Relaxed structures from a DFT study of Ru at the Σ13 (510)[001] symmetric tilt grain boundary in fcc Cu

They can include metastable forms and reference structures, such as a clean host or a free molecule. Learned potentials proposed many of the starting structures, and made any amorphous part.

A slab (Cu203Ru), relaxed in r2SCAN with the first 36 atoms held:
204
Lattice="10.727 0 0 0 9.1162 0 0 0 36.42" pbc="T T F"
Cu 0.897 6.409 17.013
Cu 4.473 6.409 17.013
Cu 8.048 6.409 17.013
Cu 2.685 8.138 17.146
Cu 6.261 8.138 17.146
Cu 9.836 8.138 17.146
Cu 0.897 0.931 17.391
Cu 4.473 0.931 17.391
Cu 8.048 0.931 17.391
Cu 2.685 2.721 17.74
Cu 6.261 2.721 17.74
Cu 9.836 2.721 17.74
Cu 2.685 0.624 18.911
Cu 6.261 0.624 18.911
Cu 9.836 0.624 18.911
Cu 0.897 4.307 18.859
Cu 4.473 4.307 18.859
Cu 8.048 4.307 18.859
Cu 2.685 6.146 18.915
Cu 6.261 6.146 18.915
Cu 9.836 6.146 18.915
Cu 0.897 7.982 18.912
Cu 4.473 7.982 18.912
Cu 8.048 7.982 18.912
Cu 2.685 2.747 20.052
Cu 6.261 2.747 20.052
Cu 9.836 2.747 20.052
Cu 0.897 0.942 20.418
Cu 4.473 0.942 20.418
Cu 8.048 0.942 20.418
Cu 2.685 8.139 20.676
Cu 6.261 8.139 20.676
Cu 9.836 8.139 20.676
Cu 0.897 6.412 20.809
Cu 4.473 6.412 20.809
Cu 8.048 6.412 20.809
Cu 0.903 8.669 6.487
Cu 4.479 8.668 6.488
Cu 8.055 8.668 6.488
Cu 2.691 1.255 6.798
Cu 6.267 1.254 6.798
Cu 9.842 1.255 6.797
Cu 0.903 2.988 7.112
Cu 4.479 2.988 7.113
Cu 8.055 2.988 7.113
Cu 2.691 4.728 7.43
Cu 6.267 4.729 7.431
Cu 9.843 4.728 7.43
Cu 0.903 6.478 7.715
Cu 4.479 6.478 7.716
Cu 8.055 6.478 7.716
Cu 2.69 8.205 8.065
Cu 6.267 8.205 8.066
Cu 9.842 8.205 8.066
Cu 0.904 0.9 8.486
Cu 4.479 0.9 8.487
Cu 8.055 0.9 8.487
Cu 2.691 2.662 8.824
Cu 6.267 2.662 8.823
Cu 9.843 2.662 8.824
Cu 0.904 4.414 9.139
Cu 4.479 4.414 9.139
Cu 8.056 4.414 9.14
Cu 2.692 6.151 9.475
Cu 6.268 6.151 9.476
Cu 9.843 6.151 9.475
Cu 0.904 7.897 9.842
Cu 4.479 7.897 9.842
Cu 8.056 7.897 9.842
Cu 2.692 0.539 10.216
Cu 6.268 0.539 10.216
Cu 9.843 0.539 10.216
Cu 0.904 2.304 10.575
Cu 4.479 2.304 10.576
Cu 8.055 2.304 10.576
Cu 2.692 4.049 10.915
Cu 6.268 4.048 10.915
Cu 9.844 4.049 10.915
Cu 0.904 5.785 11.241
Cu 4.479 5.785 11.242
Cu 8.055 5.785 11.242
Cu 2.691 7.535 11.584
Cu 6.267 7.535 11.584
Cu 9.842 7.535 11.584
Cu 0.902 0.186 11.957
Cu 4.478 0.186 11.958
Cu 8.054 0.186 11.958
Cu 2.689 1.948 12.335
Cu 6.265 1.948 12.335
Cu 9.841 1.948 12.335
Cu 0.901 3.702 12.686
Cu 4.476 3.702 12.686
Cu 8.053 3.702 12.686
Cu 2.688 5.444 13.009
Cu 6.265 5.443 13.008
Cu 9.841 5.444 13.009
Cu 0.901 7.179 13.333
Cu 4.476 7.179 13.334
Cu 8.052 7.179 13.334
Cu 2.687 8.923 13.688
Cu 6.263 8.923 13.688
Cu 9.84 8.923 13.688
Cu 0.9 1.592 14.067
Cu 4.475 1.591 14.067
Cu 8.052 1.591 14.067
Cu 2.688 3.385 14.45
Cu 6.263 3.385 14.448
Cu 9.839 3.384 14.449
Cu 0.899 5.128 14.801
Cu 4.475 5.127 14.801
Cu 8.051 5.127 14.8
Cu 2.687 6.802 15.114
Cu 6.262 6.803 15.112
Cu 9.838 6.802 15.113
Cu 0.898 8.53 15.428
Cu 4.474 8.531 15.427
Cu 8.05 8.531 15.427
Cu 2.686 1.219 15.746
Cu 6.262 1.219 15.746
Cu 9.837 1.219 15.746
Cu 0.898 3.087 16.153
Cu 4.474 3.086 16.152
Cu 8.049 3.086 16.152
Cu 2.685 4.818 16.668
Cu 6.26 4.819 16.666
Cu 9.836 4.818 16.668
Cu 2.684 4.824 21.164
Cu 6.26 4.824 21.162
Cu 9.836 4.824 21.164
Cu 0.897 3.086 21.662
Cu 4.473 3.091 21.658
Cu 8.05 3.091 21.658
Cu 2.684 1.238 22.057
Cu 6.262 1.236 22.05
Cu 9.837 1.237 22.058
Cu 0.898 8.541 22.387
Cu 4.472 8.542 22.382
Cu 8.051 8.541 22.383
Cu 2.686 6.806 22.714
Cu 6.26 6.806 22.711
Cu 9.837 6.807 22.714
Cu 0.897 5.128 23.017
Cu 4.473 5.127 23.019
Cu 8.049 5.129 23.018
Cu 2.687 3.39 23.366
Cu 6.262 3.392 23.362
Cu 9.837 3.39 23.367
Cu 4.479 1.601 23.741
Cu 8.045 1.6 23.742
Cu 0.899 1.599 23.753
Cu 2.689 8.936 24.116
Cu 6.262 8.937 24.109
Cu 9.838 8.935 24.116
Cu 0.9 7.177 24.483
Cu 4.477 7.184 24.476
Cu 8.049 7.185 24.477
Cu 2.693 5.443 24.821
Cu 6.264 5.441 24.817
Cu 9.834 5.443 24.822
Cu 0.901 3.72 25.133
Cu 4.482 3.707 25.139
Cu 8.046 3.707 25.139
Cu 2.703 1.964 25.48
Cu 6.264 1.963 25.48
Cu 9.824 1.964 25.479
Cu 0.903 0.183 25.849
Cu 4.479 0.2 25.848
Cu 8.049 0.2 25.848
Cu 2.692 7.536 26.225
Cu 9.837 7.537 26.225
Cu 6.265 7.55 26.215
Cu 0.9 5.791 26.594
Cu 4.486 5.797 26.582
Cu 8.041 5.796 26.582
Cu 2.711 4.077 26.93
Cu 6.263 4.056 26.926
Cu 9.815 4.078 26.931
Ru 0.9 2.33 27.303
Cu 4.484 2.324 27.264
Cu 8.043 2.325 27.264
Cu 2.712 0.549 27.597
Cu 6.264 0.566 27.585
Cu 9.816 0.55 27.597
Cu 0.899 7.912 27.947
Cu 4.487 7.908 27.943
Cu 8.04 7.908 27.943
Cu 2.691 6.111 28.372
Cu 6.263 6.098 28.363
Cu 9.835 6.11 28.373
Cu 0.899 4.409 28.734
Cu 4.484 4.381 28.708
Cu 8.042 4.379 28.708
Cu 2.726 2.642 29.008
Cu 6.263 2.639 28.985
Cu 9.8 2.641 29.01
Cu 0.9 0.861 29.339
Cu 4.492 0.898 29.304
Cu 8.034 0.899 29.305
Cu 2.708 8.273 29.634
Cu 6.263 8.277 29.629
Cu 9.818 8.273 29.635
Cu 4.486 6.568 29.947
Cu 8.041 6.567 29.947
Cu 0.899 6.609 29.959

A slab (Cu203Ru), relaxed in r2SCAN with the first 36 atoms held:
204
Lattice="10.727 0 0 0 9.1162 0 0 0 36.42" pbc="T T F"
Cu 0.897 6.409 17.013
Cu 4.473 6.409 17.013
Cu 8.048 6.409 17.013
Cu 2.685 8.138 17.146
Cu 6.261 8.138 17.146
Cu 9.836 8.138 17.146
Cu 0.897 0.931 17.391
Cu 4.473 0.931 17.391
Cu 8.048 0.931 17.391
Cu 2.685 2.721 17.74
Cu 6.261 2.721 17.74
Cu 9.836 2.721 17.74
Cu 2.685 0.624 18.911
Cu 6.261 0.624 18.911
Cu 9.836 0.624 18.911
Cu 0.897 4.307 18.859
Cu 4.473 4.307 18.859
Cu 8.048 4.307 18.859
Cu 2.685 6.146 18.915
Cu 6.261 6.146 18.915
Cu 9.836 6.146 18.915
Cu 0.897 7.982 18.912
Cu 4.473 7.982 18.912
Cu 8.048 7.982 18.912
Cu 2.685 2.747 20.052
Cu 6.261 2.747 20.052
Cu 9.836 2.747 20.052
Cu 0.897 0.942 20.418
Cu 4.473 0.942 20.418
Cu 8.048 0.942 20.418
Cu 2.685 8.139 20.676
Cu 6.261 8.139 20.676
Cu 9.836 8.139 20.676
Cu 0.897 6.412 20.809
Cu 4.473 6.412 20.809
Cu 8.048 6.412 20.809
Cu 0.883 8.695 6.459
Cu 4.497 8.695 6.46
Cu 8.054 8.661 6.473
Cu 2.689 1.278 6.773
Cu 6.285 1.259 6.78
Cu 9.822 1.258 6.781
Cu 0.885 2.974 7.088
Cu 4.494 2.974 7.088
Cu 8.055 2.989 7.099
Cu 2.691 4.681 7.388
Cu 6.279 4.724 7.414
Cu 9.829 4.726 7.415
Cu 0.875 6.487 7.68
Cu 4.506 6.488 7.679
Cu 8.052 6.478 7.701
Cu 2.688 8.227 8.014
Cu 6.268 8.21 8.052
Cu 9.838 8.207 8.052
Cu 0.899 0.904 8.472
Cu 4.481 0.904 8.472
Cu 8.055 0.891 8.48
Cu 2.69 2.658 8.812
Cu 6.278 2.653 8.815
Cu 9.83 2.654 8.816
Cu 0.877 4.391 9.123
Cu 4.505 4.389 9.121
Cu 8.054 4.411 9.136
Ru 2.692 6.149 9.439
Cu 6.271 6.151 9.463
Cu 9.838 6.15 9.465
Cu 0.884 7.916 9.835
Cu 4.495 7.916 9.834
Cu 8.054 7.897 9.836
Cu 2.691 0.539 10.204
Cu 6.274 0.542 10.212
Cu 9.835 0.543 10.212
Cu 0.9 2.296 10.569
Cu 4.483 2.293 10.569
Cu 8.055 2.305 10.577
Cu 2.694 4.026 10.916
Cu 6.27 4.043 10.912
Cu 9.839 4.043 10.913
Cu 0.89 5.784 11.242
Cu 4.493 5.785 11.242
Cu 8.054 5.785 11.236
Cu 6.271 7.537 11.582
Cu 9.838 7.537 11.581
Cu 2.691 7.552 11.594
Cu 0.899 0.188 11.958
Cu 4.482 0.187 11.957
Cu 8.054 0.184 11.959
Cu 2.69 1.939 12.332
Cu 6.267 1.945 12.335
Cu 9.839 1.946 12.335
Cu 0.899 3.698 12.682
Cu 4.48 3.699 12.683
Cu 8.052 3.701 12.687
Cu 2.689 5.442 12.999
Cu 6.27 5.443 13.007
Cu 9.835 5.442 13.006
Cu 0.9 7.179 13.334
Cu 4.476 7.178 13.334
Cu 8.052 7.18 13.335
Cu 2.688 8.925 13.696
Cu 6.264 8.921 13.69
Cu 9.839 8.923 13.69
Cu 0.9 1.591 14.066
Cu 4.476 1.591 14.066
Cu 8.051 1.59 14.067
Cu 2.687 3.383 14.444
Cu 6.263 3.384 14.449
Cu 9.839 3.383 14.447
Cu 0.899 5.127 14.795
Cu 4.474 5.126 14.795
Cu 8.051 5.127 14.804
Cu 2.687 6.8 15.11
Cu 6.261 6.802 15.111
Cu 9.839 6.803 15.111
Cu 0.898 8.53 15.428
Cu 4.475 8.529 15.427
Cu 8.05 8.53 15.428
Cu 2.687 1.223 15.748
Cu 6.261 1.22 15.746
Cu 9.838 1.221 15.746
Cu 0.899 3.087 16.152
Cu 4.473 3.086 16.151
Cu 8.049 3.085 16.152
Cu 2.684 4.818 16.662
Cu 6.258 4.819 16.665
Cu 9.839 4.819 16.664
Cu 2.685 4.826 21.158
Cu 6.26 4.826 21.163
Cu 9.835 4.826 21.162
Cu 0.897 3.093 21.656
Cu 4.474 3.093 21.656
Cu 8.049 3.094 21.657
Cu 2.685 1.237 22.052
Cu 6.261 1.237 22.055
Cu 9.836 1.237 22.054
Cu 0.898 8.541 22.383
Cu 4.473 8.541 22.382
Cu 8.049 8.541 22.383
Cu 2.685 6.806 22.713
Cu 6.26 6.807 22.714
Cu 9.836 6.807 22.714
Cu 0.897 5.129 23.02
Cu 4.473 5.13 23.02
Cu 8.049 5.13 23.021
Cu 2.686 3.392 23.362
Cu 6.261 3.392 23.364
Cu 9.838 3.392 23.364
Cu 0.899 1.601 23.74
Cu 4.473 1.601 23.741
Cu 8.05 1.601 23.74
Cu 2.687 8.937 24.111
Cu 6.262 8.937 24.112
Cu 9.839 8.937 24.112
Cu 0.9 7.186 24.479
Cu 4.475 7.185 24.479
Cu 8.051 7.186 24.48
Cu 2.688 5.44 24.82
Cu 6.263 5.441 24.821
Cu 9.84 5.441 24.821
Cu 0.901 3.707 25.138
Cu 4.476 3.707 25.138
Cu 8.052 3.707 25.139
Cu 2.689 1.966 25.475
Cu 6.264 1.966 25.475
Cu 9.841 1.966 25.475
Cu 0.901 0.203 25.845
Cu 4.475 0.203 25.845
Cu 8.052 0.203 25.844
Cu 2.689 7.545 26.219
Cu 6.264 7.544 26.218
Cu 9.841 7.544 26.219
Cu 0.901 5.792 26.582
Cu 4.476 5.792 26.582
Cu 8.052 5.792 26.581
Cu 2.688 4.057 26.927
Cu 6.263 4.057 26.927
Cu 9.84 4.057 26.927
Cu 0.901 2.325 27.252
Cu 4.476 2.325 27.252
Cu 8.052 2.325 27.252
Cu 2.688 0.57 27.579
Cu 6.263 0.57 27.578
Cu 9.839 0.57 27.578
Cu 0.901 7.915 27.934
Cu 4.476 7.915 27.934
Cu 8.052 7.915 27.933
Cu 2.687 6.1 28.362
Cu 6.262 6.099 28.362
Cu 9.838 6.099 28.362
Cu 0.9 4.376 28.699
Cu 4.475 4.376 28.699
Cu 8.051 4.377 28.698
Cu 2.688 2.634 28.968
Cu 6.264 2.634 28.968
Cu 9.839 2.634 28.968
Cu 0.9 0.897 29.285
Cu 4.476 0.898 29.286
Cu 8.052 0.897 29.285
Cu 2.688 8.278 29.613
Cu 6.263 8.278 29.612
Cu 9.839 8.278 29.611
Cu 0.9 6.571 29.936
Cu 4.475 6.571 29.936
Cu 8.051 6.571 29.935

A slab (Cu203Ru, net moment 1.7 μB), relaxed in r2SCAN with the first 36 atoms held:
204
Lattice="10.727 0 0 0 9.1162 0 0 0 36.42" pbc="T T F"
Cu 0.897 6.409 17.013
Cu 4.473 6.409 17.013
Cu 8.048 6.409 17.013
Cu 2.685 8.138 17.146
Cu 6.261 8.138 17.146
Cu 9.836 8.138 17.146
Cu 0.897 0.931 17.391
Cu 4.473 0.931 17.391
Cu 8.048 0.931 17.391
Cu 2.685 2.721 17.74
Cu 6.261 2.721 17.74
Cu 9.836 2.721 17.74
Cu 2.685 0.624 18.911
Cu 6.261 0.624 18.911
Cu 9.836 0.624 18.911
Cu 0.897 4.307 18.859
Cu 4.473 4.307 18.859
Cu 8.048 4.307 18.859
Cu 2.685 6.146 18.915
Cu 6.261 6.146 18.915
Cu 9.836 6.146 18.915
Cu 0.897 7.982 18.912
Cu 4.473 7.982 18.912
Cu 8.048 7.982 18.912
Cu 2.685 2.747 20.052
Cu 6.261 2.747 20.052
Cu 9.836 2.747 20.052
Cu 0.897 0.942 20.418
Cu 4.473 0.942 20.418
Cu 8.048 0.942 20.418
Cu 2.685 8.139 20.676
Cu 6.261 8.139 20.676
Cu 9.836 8.139 20.676
Cu 0.897 6.412 20.809
Cu 4.473 6.412 20.809
Cu 8.048 6.412 20.809
Cu 0.895 8.67 6.482
Cu 4.485 8.671 6.481
Cu 8.052 8.654 6.479
Cu 6.279 1.245 6.791
Cu 9.827 1.244 6.792
Cu 2.69 1.265 6.787
Cu 0.872 2.958 7.086
Cu 4.508 2.96 7.086
Cu 8.054 2.991 7.108
Ru 2.689 4.739 7.34
Cu 6.259 4.726 7.418
Cu 9.849 4.727 7.419
Cu 0.871 6.497 7.702
Cu 4.508 6.497 7.702
Cu 8.053 6.473 7.715
Cu 2.69 8.199 8.051
Cu 6.275 8.214 8.071
Cu 9.831 8.212 8.071
Cu 0.902 0.893 8.485
Cu 4.478 0.895 8.485
Cu 8.054 0.902 8.485
Cu 2.691 2.655 8.827
Cu 6.269 2.66 8.823
Cu 9.838 2.661 8.823
Cu 0.899 4.405 9.144
Cu 4.483 4.405 9.144
Cu 8.053 4.414 9.132
Cu 6.269 6.149 9.476
Cu 9.839 6.148 9.475
Cu 2.692 6.152 9.477
Cu 0.904 7.896 9.841
Cu 4.478 7.896 9.841
Cu 8.054 7.894 9.845
Cu 2.691 0.535 10.214
Cu 6.268 0.538 10.217
Cu 9.841 0.539 10.217
Cu 0.9 2.299 10.578
Cu 4.481 2.298 10.578
Cu 8.054 2.304 10.578
Cu 2.691 4.047 10.915
Cu 6.27 4.047 10.916
Cu 9.84 4.047 10.916
Cu 0.901 5.784 11.244
Cu 4.481 5.784 11.243
Cu 8.055 5.782 11.243
Cu 2.69 7.532 11.585
Cu 6.266 7.533 11.584
Cu 9.842 7.535 11.584
Cu 0.902 0.184 11.957
Cu 4.479 0.182 11.957
Cu 8.053 0.185 11.96
Cu 2.69 1.947 12.332
Cu 6.265 1.948 12.337
Cu 9.841 1.947 12.335
Cu 0.902 3.701 12.683
Cu 4.476 3.702 12.684
Cu 8.053 3.7 12.69
Cu 2.689 5.441 13.008
Cu 6.265 5.442 13.009
Cu 9.84 5.442 13.009
Cu 0.9 7.178 13.334
Cu 4.476 7.177 13.334
Cu 8.052 7.178 13.334
Cu 2.688 8.924 13.688
Cu 6.263 8.922 13.689
Cu 9.84 8.923 13.689
Cu 0.9 1.59 14.066
Cu 4.475 1.591 14.066
Cu 8.051 1.591 14.067
Cu 2.687 3.382 14.448
Cu 6.261 3.384 14.449
Cu 9.841 3.384 14.449
Cu 0.9 5.127 14.8
Cu 4.475 5.127 14.801
Cu 8.05 5.127 14.8
Cu 2.687 6.802 15.111
Cu 6.262 6.803 15.112
Cu 9.838 6.802 15.112
Cu 0.899 8.53 15.427
Cu 4.473 8.53 15.427
Cu 8.05 8.531 15.427
Cu 2.686 1.22 15.747
Cu 6.262 1.22 15.745
Cu 9.838 1.22 15.746
Cu 0.899 3.086 16.152
Cu 4.473 3.086 16.152
Cu 8.049 3.086 16.151
Cu 2.685 4.819 16.666
Cu 6.26 4.819 16.667
Cu 9.836 4.819 16.667
Cu 2.684 4.826 21.163
Cu 6.26 4.825 21.164
Cu 9.835 4.826 21.163
Cu 0.898 3.093 21.657
Cu 4.473 3.093 21.657
Cu 8.049 3.093 21.658
Cu 2.685 1.237 22.054
Cu 6.261 1.238 22.054
Cu 9.836 1.238 22.054
Cu 0.898 8.542 22.382
Cu 4.473 8.541 22.383
Cu 8.049 8.541 22.383
Cu 2.685 6.807 22.714
Cu 6.261 6.807 22.714
Cu 9.836 6.807 22.714
Cu 0.897 5.13 23.021
Cu 4.473 5.13 23.021
Cu 8.048 5.13 23.021
Cu 2.686 3.392 23.364
Cu 6.261 3.392 23.364
Cu 9.837 3.392 23.365
Cu 0.898 1.602 23.741
Cu 4.474 1.602 23.741
Cu 8.05 1.601 23.741
Cu 2.687 8.938 24.112
Cu 6.262 8.938 24.112
Cu 9.839 8.938 24.112
Cu 0.9 7.186 24.479
Cu 4.475 7.186 24.479
Cu 8.051 7.186 24.48
Cu 2.688 5.441 24.822
Cu 6.263 5.441 24.822
Cu 9.839 5.441 24.822
Cu 0.9 3.707 25.139
Cu 4.476 3.708 25.139
Cu 8.052 3.707 25.139
Cu 2.689 1.966 25.476
Cu 6.264 1.966 25.476
Cu 9.84 1.966 25.476
Cu 0.901 0.204 25.845
Cu 4.476 0.204 25.845
Cu 8.052 0.204 25.845
Cu 2.689 7.545 26.219
Cu 6.264 7.545 26.219
Cu 9.841 7.545 26.219
Cu 0.901 5.792 26.582
Cu 4.476 5.792 26.582
Cu 8.052 5.792 26.582
Cu 2.688 4.057 26.928
Cu 6.264 4.057 26.928
Cu 9.84 4.057 26.928
Cu 0.901 2.326 27.253
Cu 4.476 2.326 27.253
Cu 8.052 2.326 27.252
Cu 2.688 0.57 27.579
Cu 6.263 0.57 27.579
Cu 9.839 0.57 27.579
Cu 0.9 7.915 27.934
Cu 4.476 7.915 27.934
Cu 8.051 7.915 27.934
Cu 2.687 6.1 28.362
Cu 6.262 6.1 28.362
Cu 9.838 6.1 28.362
Cu 0.899 4.377 28.699
Cu 4.475 4.377 28.699
Cu 8.051 4.377 28.699
Cu 2.688 2.634 28.969
Cu 6.264 2.634 28.968
Cu 9.839 2.634 28.968
Cu 0.9 0.898 29.286
Cu 4.476 0.898 29.286
Cu 8.051 0.898 29.285
Cu 2.688 8.278 29.613
Cu 6.263 8.278 29.612
Cu 9.839 8.278 29.612
Cu 0.899 6.572 29.936
Cu 4.475 6.572 29.936
Cu 8.051 6.572 29.935

A slab (Cu203Ru), relaxed in r2SCAN with the first 36 atoms held:
204
Lattice="10.727 0 0 0 9.1162 0 0 0 36.42" pbc="T T F"
Cu 0.897 6.409 17.013
Cu 4.473 6.409 17.013
Cu 8.048 6.409 17.013
Cu 2.685 8.138 17.146
Cu 6.261 8.138 17.146
Cu 9.836 8.138 17.146
Cu 0.897 0.931 17.391
Cu 4.473 0.931 17.391
Cu 8.048 0.931 17.391
Cu 2.685 2.721 17.74
Cu 6.261 2.721 17.74
Cu 9.836 2.721 17.74
Cu 2.685 0.624 18.911
Cu 6.261 0.624 18.911
Cu 9.836 0.624 18.911
Cu 0.897 4.307 18.859
Cu 4.473 4.307 18.859
Cu 8.048 4.307 18.859
Cu 2.685 6.146 18.915
Cu 6.261 6.146 18.915
Cu 9.836 6.146 18.915
Cu 0.897 7.982 18.912
Cu 4.473 7.982 18.912
Cu 8.048 7.982 18.912
Cu 2.685 2.747 20.052
Cu 6.261 2.747 20.052
Cu 9.836 2.747 20.052
Cu 0.897 0.942 20.418
Cu 4.473 0.942 20.418
Cu 8.048 0.942 20.418
Cu 2.685 8.139 20.676
Cu 6.261 8.139 20.676
Cu 9.836 8.139 20.676
Cu 0.897 6.412 20.809
Cu 4.473 6.412 20.809
Cu 8.048 6.412 20.809
Cu 0.903 8.667 6.487
Cu 4.479 8.667 6.487
Cu 8.054 8.667 6.487
Cu 2.691 1.253 6.797
Cu 6.266 1.253 6.797
Cu 9.842 1.253 6.797
Cu 0.903 2.987 7.112
Cu 4.479 2.987 7.112
Cu 8.055 2.987 7.112
Cu 2.691 4.728 7.43
Cu 6.267 4.727 7.43
Cu 9.842 4.727 7.43
Cu 0.903 6.476 7.715
Cu 4.479 6.476 7.715
Cu 8.054 6.476 7.715
Cu 2.691 8.204 8.065
Cu 6.266 8.204 8.065
Cu 9.841 8.204 8.065
Cu 0.903 0.899 8.486
Cu 4.479 0.899 8.486
Cu 8.055 0.898 8.486
Cu 2.691 2.661 8.823
Cu 6.267 2.661 8.823
Cu 9.842 2.661 8.823
Cu 0.904 4.413 9.139
Cu 4.479 4.413 9.139
Cu 8.055 4.413 9.139
Cu 2.692 6.15 9.475
Cu 6.267 6.15 9.475
Cu 9.843 6.15 9.475
Cu 0.904 7.896 9.841
Cu 4.479 7.896 9.841
Cu 8.055 7.896 9.841
Cu 2.692 0.538 10.216
Cu 6.267 0.538 10.216
Cu 9.843 0.538 10.216
Cu 0.903 2.303 10.576
Cu 4.479 2.303 10.576
Cu 8.055 2.303 10.575
Cu 2.692 4.048 10.915
Cu 6.268 4.048 10.915
Cu 9.843 4.048 10.915
Cu 0.904 5.785 11.241
Cu 4.479 5.785 11.241
Cu 8.055 5.785 11.242
Cu 2.691 7.535 11.584
Cu 6.266 7.535 11.584
Cu 9.842 7.535 11.584
Cu 0.902 0.185 11.957
Cu 4.478 0.185 11.958
Cu 8.053 0.185 11.958
Cu 2.689 1.948 12.334
Cu 6.265 1.948 12.334
Cu 9.841 1.948 12.335
Cu 0.901 3.702 12.685
Cu 4.477 3.702 12.685
Cu 8.052 3.702 12.685
Cu 2.689 5.443 13.009
Cu 6.264 5.443 13.008
Cu 9.84 5.443 13.008
Cu 0.901 7.178 13.334
Cu 4.476 7.178 13.334
Cu 8.052 7.178 13.335
Cu 2.688 8.923 13.688
Cu 6.263 8.923 13.688
Cu 9.839 8.923 13.688
Cu 0.9 1.591 14.066
Cu 4.475 1.591 14.065
Cu 8.051 1.591 14.067
Cu 2.688 3.384 14.449
Cu 6.263 3.384 14.448
Cu 9.839 3.384 14.448
Cu 0.899 5.127 14.801
Cu 4.475 5.127 14.801
Cu 8.051 5.127 14.8
Cu 2.687 6.802 15.113
Cu 6.262 6.802 15.112
Cu 9.838 6.802 15.112
Cu 0.899 8.531 15.427
Cu 4.474 8.531 15.427
Cu 8.05 8.531 15.427
Cu 2.686 1.22 15.747
Cu 6.261 1.22 15.746
Cu 9.838 1.22 15.746
Cu 0.898 3.085 16.152
Cu 4.474 3.085 16.152
Cu 8.049 3.086 16.153
Cu 2.685 4.819 16.667
Cu 6.26 4.819 16.667
Cu 9.836 4.819 16.668
Cu 2.684 4.824 21.165
Cu 6.258 4.825 21.165
Cu 9.838 4.825 21.164
Cu 0.898 3.094 21.657
Cu 4.473 3.094 21.657
Cu 8.049 3.093 21.66
Cu 2.686 1.238 22.055
Cu 6.26 1.237 22.054
Cu 9.837 1.237 22.054
Cu 0.898 8.54 22.385
Cu 4.473 8.539 22.385
Cu 8.049 8.541 22.382
Cu 2.685 6.805 22.714
Cu 6.26 6.808 22.713
Cu 9.838 6.807 22.713
Cu 0.898 5.131 23.025
Cu 4.472 5.132 23.025
Cu 8.049 5.13 23.016
Cu 2.686 3.392 23.368
Cu 6.261 3.392 23.365
Cu 9.839 3.392 23.366
Cu 0.898 1.602 23.739
Cu 4.475 1.601 23.74
Cu 8.049 1.6 23.741
Cu 2.687 8.933 24.114
Cu 6.262 8.937 24.112
Cu 9.84 8.938 24.112
Cu 0.9 7.186 24.486
Cu 4.474 7.187 24.485
Cu 8.052 7.188 24.478
Cu 2.688 5.442 24.826
Cu 6.27 5.443 24.819
Cu 9.834 5.442 24.82
Cu 0.9 3.705 25.14
Cu 4.477 3.706 25.14
Cu 8.052 3.708 25.136
Cu 2.689 1.959 25.476
Cu 6.265 1.966 25.475
Cu 9.838 1.967 25.475
Cu 0.901 0.209 25.848
Cu 4.476 0.21 25.848
Cu 8.051 0.204 25.847
Cu 6.266 7.549 26.22
Cu 9.837 7.548 26.22
Cu 2.689 7.553 26.231
Cu 0.884 5.788 26.578
Cu 4.493 5.788 26.578
Cu 8.051 5.794 26.584
Cu 2.689 4.036 26.92
Cu 6.265 4.056 26.929
Cu 9.838 4.057 26.928
Cu 0.898 2.324 27.259
Cu 4.477 2.325 27.259
Cu 8.052 2.332 27.253
Cu 2.688 0.582 27.598
Cu 6.268 0.576 27.581
Cu 9.834 0.575 27.581
Cu 0.883 7.931 27.946
Cu 4.491 7.93 27.946
Cu 8.05 7.915 27.939
Ru 2.688 6.101 28.4
Cu 6.267 6.104 28.371
Cu 9.834 6.107 28.37
Cu 0.872 4.365 28.716
Cu 4.503 4.364 28.716
Cu 8.052 4.378 28.699
Cu 6.278 2.627 28.976
Cu 9.826 2.625 28.976
Cu 2.687 2.655 28.992
Cu 0.897 0.913 29.297
Cu 4.478 0.915 29.298
Cu 8.05 0.896 29.296
Cu 2.687 8.302 29.643
Cu 6.267 8.291 29.623
Cu 9.833 8.291 29.622
Cu 8.05 6.582 29.949
Cu 0.861 6.566 29.99
Cu 4.513 6.566 29.991
